Relaxed structures from a DFT study of Se on N's site at the inversion domain boundary of the type IDB* on (10-10) in AlN (P63mc)

They can include metastable forms and reference structures, such as a clean host or a free molecule. Learned potentials proposed many of the starting structures, and made any amorphous part.

A guest at one site (Al168N167Se, charge +1), relaxed in r2SCAN:
336
Lattice="9.3213 0 0 0 9.9579 0 0 0 37.7299" pbc="T T T"
N 3.133 3.037 0.78
N 9.293 3.037 0.78
Al 6.213 4.932 0.847
Al 0.002 4.951 0.833
Al 3.103 4.951 0.833
N 3.134 8.019 0.832
N 9.292 8.019 0.832
Al 3.142 9.895 0.818
Al 6.213 9.917 0.841
Al 9.284 9.895 0.818
N 6.213 3.034 0.851
N 6.213 8.014 0.852
Al 1.552 2.314 1.4
N 1.552 0.474 1.713
Al 4.661 2.451 1.743
Al 7.765 2.451 1.743
N 1.552 5.616 1.702
Al 4.668 7.415 1.745
Al 7.758 7.415 1.745
Al 1.552 7.502 1.682
N 4.661 0.552 1.757
N 7.766 0.552 1.757
N 4.654 5.512 1.761
N 7.772 5.512 1.761
Se 1.552 3.117 3.537
N 4.684 8.021 3.54
N 7.742 8.021 3.54
Al 4.69 9.899 3.54
Al 7.736 9.899 3.54
N 4.695 3.04 3.562
N 7.731 3.04 3.562
Al 4.658 4.956 3.565
Al 7.768 4.956 3.565
Al 1.552 5.453 3.555
N 1.552 7.972 3.553
Al 1.552 9.917 3.555
N 3.136 0.474 4.484
N 9.29 0.474 4.484
N 6.213 0.56 4.467
Al 6.213 2.458 4.465
N 6.213 5.525 4.465
N 3.148 5.622 4.488
N 9.278 5.622 4.488
Al 6.213 7.418 4.46
Al 3.159 7.505 4.491
Al 9.267 7.505 4.491
Al 3.372 2.315 4.63
Al 9.054 2.315 4.63
N 6.213 3.049 6.266
N 3.145 3.052 6.312
N 9.281 3.052 6.312
Al 6.213 4.946 6.276
Al 3.116 4.955 6.273
Al 9.31 4.955 6.273
N 3.109 8.03 6.289
N 6.213 8.029 6.252
N 9.317 8.03 6.289
Al 3.11 9.898 6.323
Al 6.213 9.92 6.28
Al 9.316 9.898 6.323
N 1.552 0.557 7.137
N 4.666 0.555 7.147
N 7.76 0.555 7.147
N 1.552 5.507 7.13
N 4.665 5.523 7.142
N 7.761 5.523 7.142
Al 1.552 7.427 7.147
Al 1.552 2.474 7.151
Al 4.687 2.477 7.201
Al 7.739 2.477 7.201
Al 4.67 7.438 7.151
Al 7.756 7.438 7.151
Al 1.552 0.647 9.035
Al 4.662 0.634 9.046
Al 7.764 0.634 9.046
N 1.552 2.566 9.019
N 4.668 2.555 9.05
N 7.758 2.555 9.05
Al 1.552 5.61 9.029
Al 4.661 5.62 9.035
Al 7.765 5.62 9.035
N 1.552 7.531 9.012
N 4.662 7.541 9.017
N 7.764 7.541 9.017
N 6.213 0.048 9.897
N 0.002 0.051 9.887
N 3.103 0.051 9.887
Al 0 3.144 9.9
Al 3.105 3.144 9.9
Al 6.213 3.147 9.921
N 3.107 5.032 9.887
N 6.213 5.034 9.894
N 9.319 5.032 9.887
Al 0.001 8.118 9.888
Al 3.104 8.118 9.888
Al 6.213 8.119 9.896
Al 0 0.65 11.696
Al 3.105 0.65 11.696
Al 6.213 0.651 11.703
N 0 2.547 11.684
N 3.105 2.547 11.684
N 6.213 2.547 11.697
Al -0.001 5.631 11.694
Al 3.106 5.631 11.694
Al 6.213 5.632 11.7
N -0.001 7.527 11.676
N 3.106 7.527 11.676
N 6.213 7.527 11.682
N 1.553 0.057 12.573
N 4.658 0.057 12.574
N 7.769 0.057 12.574
Al 1.553 3.137 12.586
Al 4.657 3.136 12.589
Al 7.769 3.136 12.589
N 1.552 5.037 12.572
N 4.658 5.037 12.574
N 7.768 5.037 12.574
Al 1.553 8.115 12.58
Al 4.658 8.115 12.582
Al 7.768 8.115 12.582
Al 1.553 0.647 14.375
Al 4.659 0.647 14.376
Al 7.768 0.647 14.376
N 1.553 2.546 14.368
N 4.659 2.546 14.371
N 7.768 2.546 14.371
Al 1.553 5.627 14.374
Al 4.659 5.627 14.375
Al 7.768 5.627 14.375
N 1.553 7.525 14.365
N 4.659 7.525 14.366
N 7.768 7.525 14.366
N 0 0.056 15.26
N 3.106 0.056 15.26
N 6.213 0.056 15.259
Al 0 3.137 15.27
Al 3.105 3.137 15.27
Al 6.213 3.136 15.269
N 0 5.036 15.259
N 3.106 5.036 15.259
N 6.213 5.036 15.259
Al 0 8.115 15.267
Al 3.106 8.115 15.267
Al 6.213 8.115 15.266
Al -0.001 0.647 17.058
Al 3.106 0.647 17.058
Al 6.213 0.647 17.057
N 0 2.546 17.054
N 3.106 2.546 17.054
N 6.214 2.546 17.053
Al -0.001 5.626 17.057
Al 3.106 5.626 17.057
Al 6.213 5.626 17.057
N -0.001 7.525 17.052
N 3.106 7.525 17.052
N 6.214 7.525 17.051
N 1.553 0.056 17.945
N 4.66 0.057 17.945
N 7.767 0.057 17.945
N 1.553 5.036 17.945
N 4.66 5.036 17.944
N 7.767 5.036 17.944
Al 1.553 8.116 17.95
Al 4.66 8.116 17.949
Al 7.767 8.116 17.949
Al 1.553 3.137 17.951
Al 4.66 3.137 17.95
Al 7.767 3.137 17.95
Al 1.553 0.648 19.74
Al 4.66 0.648 19.74
Al 7.767 0.648 19.74
N 1.553 2.547 19.738
N 4.66 2.547 19.738
N 7.767 2.547 19.738
Al 1.553 5.627 19.74
Al 4.66 5.627 19.739
Al 7.767 5.627 19.739
N 1.553 7.526 19.737
N 4.66 7.526 19.737
N 7.767 7.526 19.737
N -0.001 0.058 20.63
N 3.107 0.058 20.63
N 6.214 0.058 20.63
Al -0.001 3.138 20.632
Al 3.107 3.138 20.632
Al 6.214 3.138 20.632
N -0.001 5.037 20.63
N 3.107 5.037 20.63
N 6.214 5.037 20.63
Al -0.001 8.117 20.631
Al 3.107 8.117 20.631
Al 6.214 8.117 20.631
Al -0.001 0.649 22.423
Al 3.107 0.649 22.423
Al 6.214 0.649 22.423
N -0.001 2.549 22.423
N 3.107 2.549 22.423
N 6.214 2.549 22.423
Al -0.001 5.628 22.423
Al 3.107 5.628 22.423
Al 6.214 5.628 22.423
N -0.001 7.528 22.423
N 3.107 7.528 22.423
N 6.214 7.528 22.423
N 1.553 0.061 23.315
N 4.66 0.061 23.315
N 7.767 0.061 23.315
Al 1.553 3.143 23.309
Al 4.66 3.143 23.309
Al 7.767 3.143 23.309
N 1.553 5.04 23.315
N 4.66 5.04 23.315
N 7.767 5.04 23.315
Al 1.553 8.122 23.309
Al 4.66 8.122 23.309
Al 7.767 8.122 23.309
Al 1.553 0.656 25.11
Al 4.66 0.656 25.111
Al 7.767 0.656 25.111
N 1.553 2.545 25.104
N 4.66 2.545 25.105
N 7.767 2.545 25.105
Al 1.553 5.635 25.11
Al 4.66 5.635 25.11
Al 7.767 5.635 25.11
N 1.553 7.524 25.105
N 4.66 7.524 25.105
N 7.767 7.524 25.105
N 0 0.073 25.974
N 3.106 0.073 25.974
N 6.214 0.073 25.974
Al 0 3.133 25.965
Al 3.106 3.133 25.965
Al 6.214 3.133 25.965
N 0 5.052 25.974
N 3.106 5.052 25.974
N 6.214 5.052 25.973
Al 0 8.111 25.966
Al 3.106 8.111 25.966
Al 6.214 8.111 25.966
N 0 3.036 27.847
N 3.106 3.036 27.847
N 6.214 3.036 27.847
Al 0 4.956 27.847
Al 3.106 4.956 27.847
Al 6.214 4.956 27.847
N 0 8.015 27.849
N 3.106 8.015 27.849
N 6.214 8.015 27.849
Al 0 9.934 27.847
Al 3.106 9.934 27.847
Al 6.214 9.934 27.847
N 1.553 0.563 28.719
N 4.66 0.563 28.717
N 7.768 0.563 28.717
Al 1.553 2.452 28.701
Al 4.659 2.452 28.699
Al 7.768 2.452 28.699
N 1.553 5.542 28.719
N 4.66 5.542 28.717
N 7.768 5.542 28.717
Al 1.553 7.431 28.703
Al 4.66 7.431 28.702
Al 7.768 7.431 28.702
N 1.553 3.045 30.507
N 4.659 3.045 30.504
N 7.768 3.045 30.504
Al 1.553 4.941 30.505
Al 4.66 4.941 30.503
Al 7.768 4.941 30.503
N 1.553 8.023 30.51
N 4.659 8.024 30.508
N 7.768 8.024 30.508
Al 1.553 9.919 30.505
Al 4.659 9.919 30.503
Al 7.768 9.919 30.503
N -0.001 0.555 31.402
N 3.107 0.555 31.402
N 6.214 0.555 31.398
Al 3.107 2.455 31.387
Al 6.213 2.455 31.38
Al 9.32 2.455 31.387
N -0.001 5.534 31.402
N 3.107 5.534 31.402
N 6.214 5.535 31.398
Al -0.001 7.434 31.392
Al 3.106 7.434 31.392
Al 6.213 7.434 31.389
N 3.108 3.043 33.191
N 6.213 3.045 33.178
N 9.319 3.043 33.191
Al 3.107 4.943 33.184
Al 6.213 4.944 33.18
Al 9.319 4.943 33.184
N 3.106 8.022 33.197
N 6.213 8.022 33.192
N 9.32 8.022 33.197
Al 3.107 9.92 33.184
Al 6.213 9.919 33.179
Al 9.32 9.92 33.184
N 1.553 0.552 34.089
N 4.662 0.553 34.087
N 7.765 0.553 34.087
Al 1.553 2.451 34.065
Al 4.668 2.452 34.061
Al 7.759 2.452 34.061
N 1.553 5.532 34.089
N 4.662 5.533 34.088
N 7.765 5.533 34.088
Al 1.553 7.431 34.079
Al 4.662 7.431 34.076
Al 7.765 7.431 34.076
N 1.552 3.037 35.872
N 4.68 3.045 35.858
N 7.747 3.045 35.858
Al 1.553 4.941 35.869
Al 4.666 4.944 35.869
Al 7.76 4.944 35.869
N 1.552 8.018 35.888
N 4.664 8.018 35.881
N 7.762 8.018 35.881
Al 1.553 9.917 35.869
Al 4.666 9.915 35.866
Al 7.76 9.915 35.866
Al 3.136 2.453 36.709
Al 9.29 2.453 36.709
N 6.213 0.549 36.786
N 3.111 0.554 36.774
N 9.316 0.554 36.774
Al 6.213 2.451 36.769
N 3.109 5.527 36.776
N 6.213 5.528 36.792
N 9.317 5.527 36.776
Al 3.113 7.423 36.759
Al 6.213 7.428 36.775
Al 9.313 7.423 36.759

A guest at one site (Al168N167Se, charge +1), relaxed in r2SCAN:
336
Lattice="9.3213 0 0 0 9.9579 0 0 0 37.7299" pbc="T T T"
Se -0.001 3.112 0.845
N 3.13 8.016 0.85
N 6.19 8.016 0.85
Al 3.137 9.892 0.848
Al 6.184 9.892 0.848
N 3.143 3.035 0.87
N 6.178 3.035 0.87
Al 3.105 4.949 0.874
Al 6.215 4.949 0.874
Al -0.001 5.448 0.863
N -0.001 7.966 0.862
Al -0.001 9.91 0.862
N 1.583 0.471 1.792
N 7.737 0.471 1.792
N 4.66 0.554 1.776
Al 4.66 2.454 1.779
N 4.66 5.519 1.776
N 1.596 5.615 1.798
N 7.724 5.615 1.798
Al 4.66 7.414 1.775
Al 1.606 7.5 1.805
Al 7.714 7.5 1.805
Al 1.82 2.314 1.942
Al 7.501 2.314 1.942
N 1.592 3.036 3.625
N 4.66 3.033 3.58
N 7.728 3.036 3.625
Al 4.66 4.942 3.583
Al 1.563 4.953 3.579
Al 7.757 4.953 3.58
N 1.557 8.018 3.6
N 4.66 8.015 3.565
N 7.764 8.018 3.6
Al 1.557 9.895 3.623
Al 4.66 9.916 3.583
Al 7.763 9.895 3.623
N -0.001 0.554 4.473
N 3.113 0.553 4.481
N 6.207 0.553 4.481
Al -0.001 2.449 4.487
Al 3.134 2.449 4.536
Al 6.187 2.449 4.536
N -0.001 5.515 4.462
N 3.112 5.527 4.478
N 6.208 5.527 4.478
Al -0.001 7.413 4.484
Al 3.116 7.421 4.487
Al 6.204 7.421 4.487
N -0.001 3.049 6.268
N 3.115 3.056 6.297
N 6.205 3.056 6.297
Al -0.001 4.938 6.284
Al 3.109 4.945 6.293
Al 6.211 4.945 6.293
N -0.001 8.028 6.263
N 3.11 8.029 6.267
N 6.211 8.029 6.267
Al -0.001 9.918 6.292
Al 3.11 9.916 6.297
Al 6.21 9.916 6.297
N 1.554 0.547 7.139
N 4.66 0.547 7.148
N 7.767 0.547 7.139
N 1.551 5.526 7.135
N 4.66 5.53 7.143
N 7.769 5.526 7.135
Al 1.553 7.444 7.144
Al 7.767 7.444 7.144
Al 1.551 2.467 7.153
Al 4.66 2.467 7.176
Al 7.769 2.467 7.153
Al 4.66 7.446 7.151
Al 1.553 0.642 9.031
Al 4.66 0.639 9.04
Al 7.767 0.642 9.031
N 1.552 2.562 9.018
N 4.66 2.559 9.034
N 7.768 2.562 9.018
Al 1.552 5.623 9.027
Al 4.66 5.625 9.032
Al 7.768 5.623 9.027
N 1.553 7.543 9.011
N 4.66 7.545 9.017
N 7.767 7.543 9.011
N 0 0.055 9.885
N 3.104 0.055 9.888
N 6.216 0.055 9.888
Al 0 3.147 9.889
Al 3.104 3.147 9.892
Al 6.216 3.147 9.892
N 0 5.035 9.883
N 3.105 5.036 9.884
N 6.215 5.036 9.884
Al 0 8.124 9.884
Al 3.105 8.124 9.887
Al 6.215 8.124 9.887
Al 0 0.655 11.689
Al 3.106 0.655 11.691
Al 6.215 0.655 11.691
N 0 2.551 11.677
N 3.105 2.551 11.679
N 6.215 2.551 11.679
Al 0 5.634 11.687
Al 3.106 5.634 11.688
Al 6.214 5.634 11.688
N 0 7.53 11.673
N 3.106 7.53 11.675
N 6.214 7.53 11.675
N 1.552 0.06 12.569
N 4.66 0.061 12.568
N 7.768 0.06 12.569
Al 1.552 3.14 12.577
Al 4.66 3.14 12.576
Al 7.768 3.14 12.577
N 1.552 5.04 12.568
N 4.66 5.04 12.567
N 7.768 5.04 12.568
Al 1.553 8.118 12.574
Al 4.66 8.118 12.574
Al 7.768 8.118 12.574
Al 1.553 0.651 14.367
Al 4.66 0.651 14.367
Al 7.768 0.651 14.367
N 1.553 2.549 14.362
N 4.66 2.549 14.362
N 7.768 2.549 14.362
Al 1.553 5.63 14.367
Al 4.66 5.63 14.366
Al 7.768 5.63 14.367
N 1.553 7.528 14.36
N 4.66 7.528 14.36
N 7.768 7.528 14.36
N 0 0.059 15.254
N 3.107 0.059 15.253
N 6.214 0.059 15.253
Al 0 3.139 15.26
Al 3.107 3.139 15.259
Al 6.214 3.139 15.259
N 0 5.038 15.253
N 3.107 5.038 15.253
N 6.214 5.038 15.253
Al 0 8.118 15.259
Al 3.107 8.118 15.258
Al 6.214 8.118 15.258
Al 0 0.65 17.049
Al 3.107 0.65 17.049
Al 6.214 0.65 17.049
N 0 2.549 17.047
N 3.107 2.549 17.046
N 6.214 2.549 17.046
Al 0 5.629 17.048
Al 3.107 5.629 17.048
Al 6.214 5.629 17.048
N 0 7.528 17.046
N 3.107 7.528 17.046
N 6.214 7.528 17.046
N 1.553 0.059 17.939
N 4.66 0.059 17.939
N 7.767 0.059 17.939
Al 1.553 3.139 17.941
Al 4.66 3.139 17.941
Al 7.767 3.139 17.941
N 1.553 5.038 17.939
N 4.66 5.038 17.938
N 7.767 5.038 17.939
Al 1.553 8.118 17.941
Al 4.66 8.118 17.941
Al 7.767 8.118 17.941
Al 1.553 0.65 19.731
Al 4.66 0.65 19.731
Al 7.767 0.65 19.731
N 1.553 2.549 19.731
N 4.66 2.549 19.731
N 7.767 2.549 19.731
Al 1.553 5.629 19.731
Al 4.66 5.629 19.731
Al 7.767 5.629 19.731
N 1.553 7.528 19.731
N 4.66 7.528 19.731
N 7.767 7.528 19.731
N 0 0.06 20.624
N 3.107 0.06 20.624
N 6.214 0.06 20.624
Al 0 3.141 20.622
Al 3.107 3.141 20.623
Al 6.214 3.141 20.623
N 0 5.039 20.624
N 3.107 5.039 20.624
N 6.214 5.039 20.624
Al 0 8.12 20.623
Al 3.107 8.12 20.623
Al 6.214 8.12 20.623
Al -0.001 0.651 22.414
Al 3.107 0.651 22.415
Al 6.214 0.651 22.415
N -0.001 2.551 22.416
N 3.107 2.551 22.416
N 6.214 2.551 22.416
Al -0.001 5.63 22.414
Al 3.107 5.63 22.414
Al 6.214 5.63 22.414
N -0.001 7.53 22.417
N 3.107 7.53 22.417
N 6.214 7.53 22.417
N 1.553 0.063 23.309
N 4.66 0.063 23.309
N 7.767 0.063 23.309
Al 1.553 3.145 23.3
Al 4.66 3.145 23.3
Al 7.768 3.145 23.3
N 1.553 5.042 23.309
N 4.66 5.042 23.309
N 7.767 5.042 23.309
Al 1.553 8.124 23.3
Al 4.66 8.124 23.3
Al 7.767 8.124 23.3
Al 1.553 0.658 25.102
Al 4.66 0.658 25.102
Al 7.768 0.658 25.102
N 1.552 2.546 25.098
N 4.66 2.547 25.098
N 7.768 2.546 25.098
Al 1.553 5.637 25.102
Al 4.66 5.637 25.101
Al 7.768 5.637 25.102
N 1.553 7.526 25.099
N 4.66 7.526 25.099
N 7.768 7.526 25.099
N -0.001 0.075 25.97
N 3.106 0.075 25.968
N 6.214 0.075 25.968
Al -0.001 3.134 25.956
Al 3.106 3.135 25.954
Al 6.214 3.135 25.954
N -0.001 5.054 25.969
N 3.106 5.055 25.967
N 6.214 5.055 25.967
Al -0.001 8.113 25.958
Al 3.106 8.113 25.957
Al 6.214 8.113 25.957
N -0.001 3.036 27.842
N 3.105 3.036 27.838
N 6.215 3.036 27.838
Al -0.001 4.956 27.84
Al 3.106 4.956 27.838
Al 6.214 4.956 27.838
N -0.001 8.015 27.845
N 3.106 8.015 27.843
N 6.214 8.015 27.843
Al -0.001 9.934 27.84
Al 3.106 9.934 27.839
Al 6.214 9.934 27.839
N 1.553 0.562 28.714
N 4.66 0.562 28.711
N 7.767 0.562 28.714
Al 1.553 2.451 28.69
Al 4.66 2.451 28.684
Al 7.767 2.451 28.69
N 1.553 5.541 28.714
N 4.66 5.542 28.71
N 7.767 5.541 28.714
Al 1.553 7.43 28.696
Al 4.66 7.43 28.692
Al 7.767 7.43 28.696
N 1.554 3.042 30.5
N 4.66 3.045 30.487
N 7.766 3.042 30.5
Al 1.554 4.94 30.498
Al 4.66 4.94 30.493
Al 7.766 4.94 30.498
N 1.553 8.021 30.506
N 4.66 8.021 30.501
N 7.767 8.021 30.506
Al 1.554 9.917 30.498
Al 4.66 9.916 30.493
Al 7.767 9.917 30.498
N -0.001 0.551 31.398
N 3.109 0.552 31.396
N 6.211 0.552 31.396
Al -0.001 2.451 31.373
Al 3.115 2.452 31.368
Al 6.206 2.452 31.368
N -0.001 5.531 31.398
N 3.109 5.532 31.397
N 6.211 5.532 31.397
Al -0.001 7.431 31.387
Al 3.109 7.431 31.384
Al 6.211 7.431 31.384
N -0.001 3.035 33.181
N 3.127 3.043 33.167
N 6.194 3.043 33.167
Al -0.001 4.939 33.179
Al 3.113 4.941 33.179
Al 6.207 4.941 33.179
N -0.001 8.016 33.198
N 3.111 8.016 33.19
N 6.209 8.016 33.19
Al -0.001 9.914 33.179
Al 3.113 9.913 33.176
Al 6.207 9.913 33.176
Al 1.583 2.451 34.018
Al 7.737 2.451 34.018
N 4.66 0.547 34.095
N 1.557 0.551 34.083
N 7.763 0.551 34.083
Al 4.66 2.448 34.078
N 1.556 5.524 34.085
N 4.66 5.525 34.101
N 7.764 5.524 34.085
Al 1.56 7.42 34.068
Al 4.66 7.425 34.084
Al 7.76 7.42 34.068
N 1.58 3.033 35.819
N 7.74 3.033 35.819
N 4.66 3.031 35.889
Al 1.55 4.948 35.872
Al 4.66 4.928 35.886
Al 7.77 4.948 35.872
N 1.581 8.015 35.871
N 4.66 8.01 35.891
N 7.739 8.015 35.871
Al 1.589 9.891 35.857
Al 4.66 9.913 35.88
Al 7.731 9.891 35.857
Al -0.001 2.31 36.439
N -0.001 5.612 36.741
Al -0.001 7.498 36.722
N -0.001 0.47 36.752
N 3.107 0.548 36.797
N 6.213 0.548 36.797
Al 3.108 2.447 36.782
Al 6.212 2.447 36.782
N 3.102 5.508 36.801
N 6.219 5.508 36.801
Al 3.115 7.411 36.784
Al 6.205 7.411 36.784

A guest at one site (Al168N167Se, charge +1), relaxed in r2SCAN:
336
Lattice="9.3213 0 0 0 9.9579 0 0 0 37.7299" pbc="T T T"
N 0 3.042 0.86
N 3.107 3.042 0.86
N 6.214 3.042 0.86
Al 0 4.941 0.857
Al 3.107 4.941 0.857
Al 6.214 4.941 0.857
N 0 8.021 0.86
N 3.107 8.021 0.86
N 6.214 8.021 0.86
Al 0 9.92 0.856
Al 3.107 9.92 0.857
Al 6.214 9.92 0.857
Al 1.553 2.45 1.748
Al 4.661 2.45 1.748
Al 7.768 2.45 1.748
Al 1.553 7.429 1.749
Al 4.661 7.429 1.749
Al 7.768 7.429 1.749
N 1.553 0.552 1.753
N 4.661 0.552 1.753
N 7.768 0.552 1.753
N 1.553 5.531 1.753
N 4.661 5.531 1.753
N 7.768 5.531 1.753
N 1.553 3.04 3.544
N 4.661 3.04 3.544
N 7.768 3.04 3.544
Al 1.553 4.94 3.541
Al 4.661 4.94 3.541
Al 7.768 4.94 3.541
N 1.553 8.019 3.546
N 4.661 8.019 3.546
N 7.768 8.019 3.546
Al 1.553 9.919 3.54
Al 4.661 9.919 3.54
Al 7.768 9.919 3.54
N 0 0.55 4.439
N 3.107 0.549 4.437
N 6.215 0.549 4.437
Al 0 2.446 4.426
Al 3.106 2.446 4.424
Al 6.215 2.446 4.424
N 0 5.529 4.44
N 3.107 5.529 4.438
N 6.215 5.529 4.438
Al 0 7.425 4.427
Al 3.107 7.425 4.426
Al 6.215 7.425 4.426
N 0 3.045 6.227
N 3.106 3.045 6.224
N 6.215 3.045 6.224
Al 0 4.934 6.23
Al 3.107 4.934 6.228
Al 6.215 4.934 6.228
N 0 8.024 6.229
N 3.106 8.023 6.228
N 6.215 8.023 6.228
Al 0 9.912 6.229
Al 3.106 9.911 6.227
Al 6.215 9.911 6.227
N 1.554 0.537 7.099
N 4.661 0.535 7.094
N 7.767 0.537 7.099
Al 1.554 2.456 7.081
Al 4.661 2.455 7.074
Al 7.767 2.456 7.081
N 1.554 5.517 7.1
N 4.661 5.517 7.097
N 7.768 5.517 7.1
Al 1.553 7.437 7.086
Al 4.661 7.437 7.082
Al 7.768 7.437 7.086
Al 1.554 0.637 8.968
Al 4.66 0.637 8.962
Al 7.766 0.637 8.968
N 1.555 2.557 8.969
N 4.66 2.556 8.956
N 7.766 2.557 8.969
Al 1.554 5.618 8.969
Al 4.66 5.619 8.964
Al 7.767 5.618 8.969
N 1.553 7.536 8.975
N 4.66 7.536 8.97
N 7.767 7.536 8.975
N 0 0.053 9.845
N 3.109 0.052 9.844
N 6.212 0.052 9.844
Al 0 3.145 9.81
Al 3.115 3.143 9.806
Al 6.206 3.143 9.806
N 0 5.033 9.846
N 3.109 5.032 9.844
N 6.212 5.032 9.844
Al 0 8.122 9.825
Al 3.109 8.122 9.822
Al 6.212 8.122 9.822
Al 0 0.655 11.627
Al 3.114 0.653 11.627
Al 6.207 0.653 11.627
N 3.127 2.549 11.611
N 6.194 2.549 11.611
N 0 2.557 11.625
Al 0 5.638 11.628
Al 3.113 5.639 11.624
Al 6.207 5.639 11.624
N 0 7.534 11.642
N 3.111 7.534 11.634
N 6.209 7.534 11.634
N 1.556 0.068 12.528
N 4.66 0.067 12.545
N 7.764 0.068 12.528
Al 1.583 3.14 12.46
Al 4.66 3.143 12.52
Al 7.737 3.14 12.46
N 1.558 5.041 12.527
N 4.66 5.046 12.539
N 7.763 5.041 12.527
Al 1.56 8.129 12.51
Al 4.66 8.124 12.526
Al 7.76 8.129 12.51
Al 1.551 0.646 14.316
Al 7.77 0.646 14.316
Al 4.66 0.665 14.331
N 1.581 2.56 14.263
N 4.66 2.562 14.333
N 7.74 2.56 14.263
Al 4.66 5.638 14.324
Al 1.589 5.661 14.301
Al 7.731 5.661 14.301
N 1.581 7.536 14.315
N 4.66 7.541 14.335
N 7.74 7.536 14.315
Al 0 3.283 14.882
N 3.102 0.085 15.245
N 6.219 0.085 15.245
Al 3.108 3.146 15.226
Al 6.212 3.146 15.226
N 3.108 5.045 15.24
N 6.213 5.045 15.24
N 0 5.123 15.196
Al 0 8.054 15.165
Al 3.115 8.14 15.228
Al 6.206 8.14 15.228
N 0 9.939 15.185
Al 0 0.146 17.037
Al 3.105 0.645 17.047
Al 6.215 0.645 17.047
Se 0 2.482 17.019
N 3.143 2.559 17.044
N 6.178 2.559 17.044
Al 0 5.642 17.036
Al 3.137 5.66 17.021
Al 6.184 5.66 17.021
N 3.13 7.537 17.024
N 6.19 7.537 17.024
N 0 7.586 17.036
N 4.66 0.076 17.95
N 4.66 5.04 17.95
Al 4.66 8.139 17.949
Al 4.66 3.14 17.953
N 1.583 5.124 17.966
N 7.737 5.124 17.966
Al 1.607 8.053 17.979
Al 7.714 8.053 17.979
N 1.596 9.938 17.972
N 7.724 9.938 17.972
Al 1.82 3.28 18.116
Al 7.501 3.28 18.116
N 4.66 7.538 19.738
Al 1.563 0.643 19.752
Al 7.757 0.643 19.752
Al 4.66 0.654 19.756
N 1.592 2.559 19.799
N 4.66 2.563 19.753
N 7.729 2.559 19.799
Al 4.66 5.639 19.755
Al 1.557 5.659 19.795
Al 7.763 5.659 19.795
N 1.557 7.535 19.774
N 7.764 7.535 19.774
N 0 0.081 20.637
N 0 5.042 20.647
N 3.112 0.069 20.652
N 6.208 0.069 20.652
Al 0 3.145 20.666
Al 3.134 3.145 20.713
Al 6.187 3.145 20.713
N 3.113 5.043 20.655
N 6.207 5.043 20.655
Al 0 8.138 20.663
Al 3.116 8.131 20.665
Al 6.204 8.131 20.665
N 0 2.555 22.445
N 0 7.533 22.44
N 3.11 7.533 22.444
N 6.211 7.533 22.444
Al 3.11 0.648 22.462
Al 6.211 0.648 22.462
Al 0 0.655 22.453
N 3.116 2.549 22.474
N 6.205 2.549 22.474
Al 0 5.632 22.46
Al 3.11 5.635 22.464
Al 6.21 5.635 22.464
N 1.551 0.062 23.335
N 4.66 0.058 23.344
N 7.769 0.062 23.335
N 1.554 5.041 23.337
N 4.66 5.041 23.346
N 7.767 5.041 23.337
Al 1.553 8.124 23.344
Al 7.767 8.124 23.344
Al 1.552 3.144 23.353
Al 4.66 3.145 23.376
Al 7.769 3.144 23.353
Al 4.66 8.123 23.351
Al 1.552 0.651 25.148
Al 7.768 0.651 25.148
N 1.552 2.54 25.133
N 4.66 2.538 25.147
N 7.769 2.54 25.133
N 1.553 7.519 25.126
N 4.66 7.519 25.132
N 7.768 7.519 25.126
Al 4.66 0.65 25.155
Al 1.553 5.631 25.151
Al 4.66 5.632 25.157
Al 7.768 5.631 25.151
N 0 0.065 25.998
N 3.105 0.065 26
N 6.216 0.065 26
Al 0 3.125 26.009
Al 3.104 3.125 26.012
Al 6.217 3.125 26.012
N 0 5.045 26
N 3.106 5.044 26.002
N 6.215 5.044 26.002
Al 0 8.104 26.003
Al 3.106 8.104 26.005
Al 6.215 8.104 26.005
N 0 3.029 27.877
N 3.106 3.029 27.879
N 6.215 3.029 27.879
Al 0 4.949 27.888
Al 3.106 4.948 27.89
Al 6.215 4.948 27.89
N 0 8.006 27.873
N 3.107 8.006 27.874
N 6.215 8.006 27.874
Al 0 9.926 27.886
Al 3.106 9.926 27.887
Al 6.215 9.926 27.887
N 1.553 0.556 28.744
N 4.661 0.556 28.743
N 7.768 0.556 28.744
Al 1.553 2.445 28.745
Al 4.661 2.445 28.745
Al 7.769 2.445 28.745
N 1.553 5.536 28.745
N 4.661 5.535 28.745
N 7.768 5.536 28.745
Al 1.553 7.424 28.743
Al 4.661 7.424 28.743
Al 7.768 7.424 28.743
N 1.553 3.04 30.536
N 4.661 3.04 30.535
N 7.768 3.04 30.536
Al 1.553 4.936 30.546
Al 4.661 4.936 30.545
Al 7.768 4.936 30.546
N 1.553 8.019 30.534
N 4.661 8.019 30.534
N 7.768 8.019 30.534
Al 1.553 9.915 30.545
Al 4.661 9.915 30.544
Al 7.768 9.915 30.545
N 0 0.551 31.427
N 3.107 0.551 31.426
N 6.214 0.551 31.426
Al 0 2.451 31.432
Al 3.107 2.451 31.431
Al 6.214 2.451 31.431
N 0 5.53 31.427
N 3.107 5.53 31.427
N 6.214 5.53 31.427
Al 0 7.43 31.431
Al 3.107 7.43 31.43
Al 6.214 7.43 31.43
N 0 3.042 33.22
N 3.107 3.042 33.22
N 6.214 3.042 33.22
Al 0 4.94 33.223
Al 3.107 4.94 33.223
Al 6.214 4.94 33.223
N 0 8.021 33.22
N 3.107 8.021 33.219
N 6.214 8.021 33.219
Al 0 9.919 33.223
Al 3.107 9.919 33.222
Al 6.214 9.919 33.222
N 1.554 0.553 34.112
N 4.661 0.553 34.112
N 7.768 0.553 34.112
Al 1.554 2.452 34.115
Al 4.661 2.452 34.115
Al 7.768 2.452 34.115
N 1.554 5.532 34.112
N 4.661 5.532 34.112
N 7.768 5.532 34.112
Al 1.554 7.431 34.114
Al 4.661 7.431 34.114
Al 7.768 7.431 34.114
N 1.554 3.042 35.905
N 4.661 3.042 35.905
N 7.768 3.042 35.905
Al 1.554 4.941 35.904
Al 4.661 4.941 35.904
Al 7.768 4.941 35.904
N 1.554 8.021 35.905
N 4.661 8.021 35.905
N 7.768 8.021 35.905
Al 1.554 9.92 35.904
Al 4.661 9.92 35.904
Al 7.768 9.92 35.904
N 0 0.553 36.797
N 3.107 0.553 36.797
N 6.214 0.553 36.797
Al 0 2.452 36.797
Al 3.107 2.452 36.797
Al 6.214 2.452 36.797
N 0 5.532 36.797
N 3.107 5.532 36.798
N 6.214 5.532 36.798
Al 0 7.431 36.797
Al 3.107 7.431 36.797
Al 6.214 7.431 36.797
